Relaxed surfaces of Sm3Si6N11 (P4bm)

Miller indices refer to the conventional cell with roughly a = 10.0 Å, c = 4.9 Å. A slab's termination, or an adsorbate's site, needn't be the most stable one. Unless it was free, the lattice is the bulk crystal's, which may come from another functional.

A (111) slab (66 N, 36 Si and 18 Sm atoms), relaxed in r2SCAN with the first 44 atoms held:
120
Lattice="11.1199 0 0 2.119 10.9161 0 0 0 27.4675" pbc="T T F"
Sm 2.382 1.964 11.549
Sm 9.001 7.422 11.549
N 6.542 8.186 11.733
N 4.782 10.32 11.733
Sm 7.328 10.627 12.155
N 6.114 3.26 12.403
N 10.984 10.839 12.403
Si 10.458 0.642 12.594
Si 7.124 4.686 12.594
Si 1.191 5.567 12.847
N 1.271 3.84 12.932
N 10.631 5.974 12.932
N 5.971 5.845 13.171
Si 5.958 7.554 13.229
Si 4.05 9.867 13.229
N 2.376 10.205 13.171
N 4.012 1.934 13.551
Sm 3.988 4.532 13.614
N 4.365 8.184 13.626
Sm 11.829 8.509 13.614
N 9.282 9.028 13.551
N 10.471 1.846 13.808
Si 5.692 2.274 13.792
N 8.308 4.469 13.808
Si 9.936 10.612 13.792
N 6.69 0.932 13.913
N 2.19 6.39 13.913
Si 11.624 3.057 14.266
Si 9.717 5.37 14.266
N 6.876 8.051 14.613
N 4.713 10.674 14.613
Si 3.317 7.319 14.737
Si 3.097 1.366 14.901
Si 8.551 8.238 14.901
Sm 8.488 2.414 15.072
N 5.772 3.385 15.116
N 11.042 10.479 15.116
N 10.614 4.168 15.182
N 1.689 2.315 15.25
N 9.213 6.675 15.25
Sm 0.263 0.217 15.551
Sm 6.882 5.675 15.551
N 4.423 6.438 15.735
N 2.663 8.573 15.735
N 5.667 0.089 8.144
N 11.174 1.426 8.394
N 8.027 5.24 8.394
Si 1.496 2.156 8.705
Si 9.022 6.515 8.704
N 2.666 0.99 8.85
N 8.101 7.888 8.85
N 3.649 5.654 9.066
N 1.746 7.961 9.064
Si 4.282 0.551 9.151
Si 3.193 7.217 9.243
Si 7.976 9.557 9.151
Sm 7.132 1.296 9.32
Sm 6.07 6.206 9.528
Sm 2.746 10.234 9.529
N 9.27 0.012 9.62
N 1.579 3.549 9.627
N 6.278 3.641 9.62
N 10.406 6.328 9.625
Si 10.074 1.524 9.7
Si 7.915 4.142 9.7
N 4.404 8.217 9.719
N 9.047 2.876 9.799
N 6.452 9.904 9.827
Si 2.696 4.766 10.172
Si 11.81 7.196 10.17
N 4.875 1.493 10.532
N 9.013 9.963 10.532
Si 5.408 9.044 10.778
Si 5.239 3.144 10.877
Si 10.703 10.003 10.878
Sm 10.668 4.212 11.003
N 11.111 1.338 11.126
N 7.93 5.194 11.127
N 1.564 5.874 11.081
N 3.787 3.999 11.246
N 11.264 8.413 11.241
Sm 5.227 8.928 16.212
N 4.007 1.502 16.382
N 8.838 9.112 16.396
Si 4.982 2.933 16.594
Si 10.469 9.772 16.596
Si 10.237 3.806 16.871
N 10.315 2.086 16.958
N 8.581 4.29 17.014
N 11.337 8.367 17.077
N 3.791 4.085 17.19
Si 3.804 5.801 17.222
Si 1.904 8.113 17.203
N 2.217 6.411 17.5
N 1.945 0.206 17.602
Sm 1.844 2.693 17.587
Sm 9.576 6.797 17.722
N 7.155 7.363 17.674
N 8.534 0.052 17.798
N 6.213 2.82 17.783
Si 3.644 0.604 17.902
N 11.368 4.495 17.924
Si 7.854 8.983 17.894
N 6.631 10.107 17.88
Si 9.564 1.343 18.376
Si 7.687 3.616 18.364
Si 12.113 5.848 18.524
N 2.471 8.99 18.535
N 4.735 6.177 18.608
Si 2.863 10.572 18.643
Si 6.373 6.273 18.67
Sm 6.621 0.7 18.929
N 3.822 1.789 19.097
N 9.007 9.085 19.111
N 8.402 2.308 19.182
N 7.075 4.922 19.321
N 10.766 0.634 19.373
Sm 4.79 3.819 19.396
N 11.283 6.841 19.499
Sm 11.294 9.124 19.511

A (110) slab (44 N, 24 Si and 12 Sm atoms), relaxed in r2SCAN:
80
Lattice="4.8542 0 0 0 14.1484 0 0 0 29.6084" pbc="T T F"
Sm 0.252 0.2 8.029
N 3.579 1.712 8.346
N 3.069 4.923 8.505
Sm 0.127 4.014 8.635
N 0.869 12.113 8.943
N 0.823 9.219 8.955
N 3.318 10.582 9.026
Si 2.435 9.073 9.07
Si 2.506 12.058 9.122
N 3.328 13.439 9.433
Si 0.163 10.635 9.528
N 3.133 7.705 9.561
Si 2.843 1.007 9.696
Si 2.635 6.008 9.698
N 1.132 1.063 9.917
N 0.926 5.941 9.967
Sm 0.055 7.94 11.092
N 3.573 1.312 11.246
N 0.273 10.685 11.223
Si 0.371 1.892 11.258
N 0.43 3.536 11.314
Si 0.27 5.196 11.339
N 3.453 5.716 11.296
Sm 0.192 13.192 11.433
N 1.009 1.074 12.647
Si 2.717 0.914 12.75
N 0.935 5.99 12.725
Si 2.654 6.17 12.774
Si 0.251 10.585 12.903
N 3.22 13.41 12.906
N 3.226 7.795 12.968
N 3.445 10.605 13.443
N 0.951 9.25 13.743
N 0.937 12.006 13.663
Sm 0.075 3.557 13.869
Si 2.663 9.106 13.891
Si 2.654 12.107 13.869
N 3.256 1.821 14.089
N 3.217 5.262 14.125
Sm 0.006 7.093 14.752
Sm 0.006 0.019 14.856
N 3.256 8.895 15.52
N 3.217 12.336 15.483
Si 2.663 2.031 15.718
Si 2.654 5.033 15.739
Sm 0.075 10.631 15.74
N 0.951 2.176 15.865
N 0.937 4.932 15.945
N 3.445 3.531 16.166
N 3.226 0.72 16.64
Si 0.251 3.511 16.705
N 3.22 6.336 16.702
Si 2.654 13.245 16.834
Si 2.717 7.988 16.859
N 0.935 13.064 16.884
N 1.009 8.148 16.962
Sm 0.192 6.118 18.175
N 0.43 10.61 18.294
Si 0.27 12.27 18.269
N 3.453 12.79 18.313
N 0.273 3.611 18.386
N 3.573 8.386 18.362
Si 0.371 8.967 18.351
Sm 0.055 0.866 18.516
N 0.926 13.016 19.641
N 1.132 8.137 19.691
Si 2.843 8.081 19.912
Si 2.635 13.082 19.911
N 3.133 0.631 20.047
Si 0.163 3.561 20.08
N 3.328 6.365 20.175
Si 2.435 1.999 20.538
Si 2.506 4.983 20.487
N 3.318 3.508 20.582
N 0.823 2.145 20.653
N 0.869 5.039 20.665
Sm 0.127 11.089 20.973
N 3.069 11.997 21.103
N 3.579 8.786 21.263
Sm 0.252 7.274 21.579

A (111) slab (66 N, 36 Si and 18 Sm atoms), relaxed in r2SCAN with the first 43 atoms held:
120
Lattice="11.1199 0 0 2.119 10.9161 0 0 0 27.2202" pbc="T T F"
Sm 7.328 10.627 11.485
N 6.114 3.26 11.733
N 10.984 10.839 11.733
Si 10.458 0.642 11.924
Si 7.124 4.686 11.924
Si 1.191 5.567 12.176
N 1.271 3.84 12.262
N 10.631 5.974 12.262
N 5.971 5.845 12.501
N 2.376 10.205 12.501
Si 5.958 7.554 12.559
Si 4.05 9.867 12.559
N 4.012 1.934 12.881
Sm 3.988 4.532 12.943
Sm 11.829 8.509 12.943
N 9.282 9.028 12.881
N 4.365 8.184 12.956
N 10.471 1.846 13.138
Si 5.692 2.274 13.122
N 8.308 4.469 13.138
Si 9.936 10.612 13.122
N 6.69 0.932 13.243
N 2.19 6.39 13.243
Si 11.624 3.057 13.596
Si 9.717 5.37 13.596
N 6.876 8.051 13.943
N 4.713 10.674 13.943
Si 3.317 7.319 14.067
Si 3.097 1.366 14.23
Si 8.551 8.238 14.23
Sm 8.488 2.414 14.401
N 5.772 3.385 14.446
N 11.042 10.479 14.446
N 10.614 4.168 14.512
N 1.689 2.315 14.58
N 9.213 6.675 14.58
Sm 0.263 0.217 14.881
Sm 6.882 5.675 14.881
N 4.423 6.438 15.065
N 2.663 8.573 15.065
Sm 5.209 8.88 15.488
N 3.995 1.512 15.735
N 8.865 9.092 15.735
N 11.007 1.445 7.732
N 8.017 5.072 7.732
Si 1.294 2.173 8.129
Si 8.999 6.314 8.129
N 2.478 0.969 8.178
N 8.043 7.706 8.178
N 3.599 5.632 8.428
N 1.714 7.918 8.428
Si 3.175 7.203 8.584
Si 3.939 0.663 8.827
Sm 6.027 6.083 8.798
Si 8.021 9.198 8.827
Sm 2.62 10.216 8.798
N 6.516 9.957 8.919
Si 9.865 1.433 9.042
N 1.52 3.545 9.023
N 6.096 3.76 8.965
Si 7.787 3.953 9.042
N 10.389 6.274 9.023
N 4.415 8.225 8.966
N 11.472 10.726 8.965
N 8.944 2.79 9.314
Si 2.651 4.756 9.547
Si 11.793 7.154 9.547
N 4.709 1.518 9.982
Si 5.398 9.035 10.031
N 9.007 9.791 9.982
Si 5.199 3.167 10.232
Si 10.719 9.958 10.232
N 11.067 1.332 10.446
Sm 10.552 4.117 10.385
N 7.917 5.152 10.446
N 1.567 5.876 10.448
N 3.725 3.989 10.636
N 11.245 8.355 10.636
Sm 2.313 2.008 11.03
Sm 9.031 7.346 11.03
N 6.53 8.19 11.021
N 4.783 10.307 11.021
Si 5.01 2.925 15.924
Si 10.446 9.819 15.924
Si 10.184 3.813 16.207
N 10.301 2.089 16.327
N 8.514 4.256 16.327
N 3.869 4.101 16.487
Si 3.801 5.797 16.538
Si 1.915 8.085 16.538
N 11.383 8.475 16.487
N 2.23 6.423 16.907
N 1.901 0.272 16.974
Sm 1.878 2.812 17.031
Sm 9.738 6.766 17.031
N 7.249 7.272 16.974
N 8.386 0.114 17.1
N 6.21 2.752 17.1
Si 3.64 0.556 17.206
Si 7.859 8.926 17.206
N 6.576 10.007 17.158
N 11.18 4.634 17.258
Si 9.469 1.34 17.69
Si 7.62 3.582 17.69
N 4.736 6.379 17.926
N 2.664 8.892 17.926
Si 6.396 6.258 17.981
Si 2.862 10.545 17.981
Si 1.154 5.536 18.133
Sm 6.502 0.776 18.298
N 3.92 1.645 18.461
N 8.981 8.993 18.461
N 10.596 0.424 18.645
N 8.375 2.321 18.561
N 6.935 4.863 18.645
Sm 4.537 3.785 18.824
Sm 11.2 9.19 18.824
N 2.412 4.713 18.958
N 11.706 6.928 18.958
Sm 2.955 7.021 19.305

A (001) slab (66 N, 36 Si and 18 Sm atoms), relaxed in r2SCAN with the first 52 atoms held:
120
Lattice="10.0044 0 0 0 10.0044 0 0 0 30.0998" pbc="T T F"
Sm 0 0 12.584
Sm 5.002 5.002 12.584
Sm 3.18 1.822 12.661
Sm 8.182 3.18 12.661
Sm 1.822 6.824 12.661
Sm 6.824 8.182 12.661
Si 6.183 1.181 12.878
Si 1.181 3.821 12.878
Si 8.823 6.183 12.878
Si 3.821 8.823 12.878
N 5.002 0 13.024
N 0 5.002 13.024
N 7.732 0.773 13.535
N 0.773 2.272 13.535
N 5.776 2.73 13.535
N 2.73 4.229 13.535
N 7.275 5.776 13.535
N 4.229 7.275 13.535
N 9.231 7.732 13.535
N 2.272 9.231 13.535
Si 7.915 0.793 15.251
Si 0.793 2.089 15.251
Si 5.795 2.913 15.251
Si 2.913 4.209 15.251
Si 7.091 5.795 15.251
Si 4.209 7.091 15.251
Si 9.211 7.915 15.251
Si 2.089 9.211 15.251
N 1.802 0.796 15.813
N 9.209 1.802 15.813
N 4.206 3.2 15.813
N 6.804 4.206 15.813
N 3.2 5.798 15.813
N 5.798 6.804 15.813
N 0.796 8.202 15.813
N 8.202 9.209 15.813
N 6.531 1.529 16.047
N 1.529 3.473 16.047
N 8.475 6.531 16.047
N 3.473 8.475 16.047
Sm 0 0 17.438
Sm 5.002 5.002 17.438
Sm 3.18 1.822 17.516
Sm 8.182 3.18 17.516
Sm 1.822 6.824 17.516
Sm 6.824 8.182 17.516
Si 6.183 1.181 17.732
Si 1.181 3.821 17.732
Si 8.823 6.183 17.732
Si 3.821 8.823 17.732
N 5.002 0 17.879
N 0 5.002 17.879
Si 6.044 1.373 7.831
N 9.936 4.946 7.792
N 5.115 9.923 7.808
Sm 4.948 4.859 7.898
Si 1.221 4.002 8.302
Si 8.93 6.15 8.275
Si 3.837 8.943 8.252
Sm 8.339 3.146 8.64
N 7.333 5.619 8.613
N 4.487 7.379 8.627
N 7.487 0.823 8.688
N 0.628 2.52 8.692
N 5.694 2.866 8.715
N 2.793 4.375 8.665
N 9.097 7.726 8.663
N 2.319 9.271 8.667
Sm 6.761 8.477 8.787
Si 0.823 2.069 10.331
Si 4.197 7.11 10.345
Si 2.06 9.229 10.311
Si 7.865 0.805 10.357
Si 5.734 2.904 10.427
Si 2.938 4.222 10.41
Si 7.116 5.777 10.385
Si 9.267 7.931 10.354
N 9.151 1.875 10.818
N 5.861 6.871 10.845
N 8.105 9.18 10.841
N 6.86 4.175 10.892
N 1.745 0.79 10.978
N 4.203 3.236 11.033
N 3.278 5.799 10.963
N 0.781 8.24 10.984
N 8.515 6.511 11.147
N 6.501 1.53 11.19
N 1.523 3.493 11.161
N 3.475 8.484 11.168
N 5.824 2.768 18.321
N 2.756 4.191 18.318
N 9.22 7.76 18.345
N 7.732 0.734 18.353
N 0.759 2.251 18.371
N 7.288 5.739 18.364
N 4.243 7.275 18.374
N 2.232 9.208 18.368
Si 7.817 0.779 20.098
Si 0.773 2.125 20.121
Si 5.747 2.916 20.072
Si 2.901 4.113 20.074
Si 7.142 5.753 20.126
Si 4.132 7.036 20.141
Si 9.111 7.872 20.082
Si 2.081 9.104 20.108
N 4.078 2.922 20.469
N 2.988 5.791 20.523
N 5.716 6.544 20.618
N 1.784 0.735 20.722
N 6.345 1.419 20.727
N 9.206 1.68 20.668
N 6.595 4.257 20.698
N 8.633 6.356 20.742
N 0.745 8.132 20.698
N 8.196 9.195 20.674
N 1.377 3.6 20.755
N 3.586 8.577 20.776
Sm 4.252 0.725 21.312
Sm 0.762 5.694 21.331
Sm 9.898 9.988 21.946

A (101) slab (66 N, 36 Si and 18 Sm atoms), relaxed in r2SCAN with the first 50 atoms held:
120
Lattice="10.0044 0 0 0 11.1199 0 0 0 29.2579" pbc="T T F"
Sm 1.822 1.41 12.067
Si 0.793 7.281 12.097
N 4.206 8.526 12.118
N 1.529 8.874 12.209
Si 8.823 0.928 12.542
N 9.231 2.608 12.457
N 4.229 2.196 12.657
Si 7.915 6.115 12.663
N 9.209 7.268 12.728
Sm 5.002 10.857 12.793
N 6.531 7.125 13.058
N 1.802 6.363 13.167
N 0 11.049 13.19
N 7.275 0.848 13.311
Si 2.089 4.688 13.355
Si 1.181 9.922 13.573
Sm 8.182 9.251 13.658
Si 9.211 3.522 13.921
N 8.202 4.931 13.862
N 2.73 10.576 13.986
Si 4.209 2.781 14.281
N 0.796 4.025 14.301
Sm 3.18 8.03 14.251
N 3.473 4.373 14.393
N 5.776 9.227 14.641
Si 6.183 7.547 14.725
Si 7.091 1.615 14.847
N 0.773 8.816 14.84
N 5.798 2.768 14.911
Sm 0 6.356 14.977
N 8.475 2.624 15.242
N 3.2 1.862 15.351
N 5.002 6.549 15.373
Si 2.913 0.188 15.539
N 7.732 7.467 15.495
Sm 6.824 4.751 15.842
Si 3.821 5.422 15.757
N 6.804 0.43 16.046
Si 5.795 10.142 16.105
N 2.272 6.076 16.17
Sm 1.822 3.529 16.435
Si 0.793 9.4 16.464
N 4.206 10.645 16.485
N 1.529 10.993 16.577
N 9.231 4.727 16.824
Si 8.823 3.047 16.909
N 4.229 4.315 17.024
Si 7.915 8.234 17.03
N 9.209 9.387 17.095
Sm 5.002 1.856 17.161
N 1.837 6.693 7.829
Si 1.028 5.287 7.994
N 9.447 0.51 8.13
N 9.399 5.133 8.225
N 2.149 4.122 8.434
Si 7.983 4.295 8.538
N 0.024 8.722 8.544
Si 9.105 10.08 8.485
N 6.647 5.266 8.635
Sm 3.838 6.279 9.055
Si 1.289 7.764 9.089
N 7.586 9.639 9.059
Si 2.058 2.714 9.256
N 8.183 2.894 9.401
Si 9.189 1.469 9.453
Sm 8.262 7.354 9.451
N 2.81 8.249 9.687
N 0.738 2.083 9.985
N 3.482 2.225 10.018
Si 4.179 0.687 10.163
Si 6.27 5.448 10.332
N 5.812 7.09 10.31
N 5.794 0.588 10.36
N 0.595 6.756 10.425
Si 7.13 10.548 10.405
N 8.421 0.61 10.845
Sm 10.001 4.351 10.798
N 5.073 4.377 10.87
N 3.12 10.808 10.925
Si 2.928 9.077 11.145
N 7.779 5.289 11.156
Sm 6.855 2.627 11.439
Si 3.859 3.393 11.413
Si 5.785 8.034 11.727
N 6.785 9.468 11.695
N 2.266 3.895 11.813
N 6.521 9.259 17.436
N 0.061 2.102 17.519
N 1.83 8.49 17.477
Si 2.081 6.835 17.71
N 7.305 2.944 17.752
Si 1.114 0.874 17.962
Sm 8.244 0.178 18.136
N 8.153 6.993 18.152
Si 9.167 5.621 18.319
N 2.703 1.539 18.383
Si 4.223 4.947 18.629
N 0.755 6.181 18.606
Sm 3.084 10.039 18.683
N 3.45 6.477 18.75
N 0.611 10.902 19.131
N 5.867 0.208 19.153
Si 6.223 9.59 19.182
Si 7.201 3.76 19.305
N 5.784 4.82 19.3
Sm 0.029 8.735 19.424
N 8.474 4.847 19.702
N 4.916 8.686 19.727
Si 3.147 2.318 19.761
N 3.165 3.985 19.766
N 7.715 9.234 19.89
Sm 6.875 6.917 20.05
Si 5.694 1.374 20.316
Si 3.802 7.54 20.254
N 2.181 8.07 20.475
N 6.73 2.637 20.558
Sm 1.76 5.804 20.577
N 4.151 1.701 20.936
N 4.345 6.3 21.315
Sm 4.945 4.173 21.416
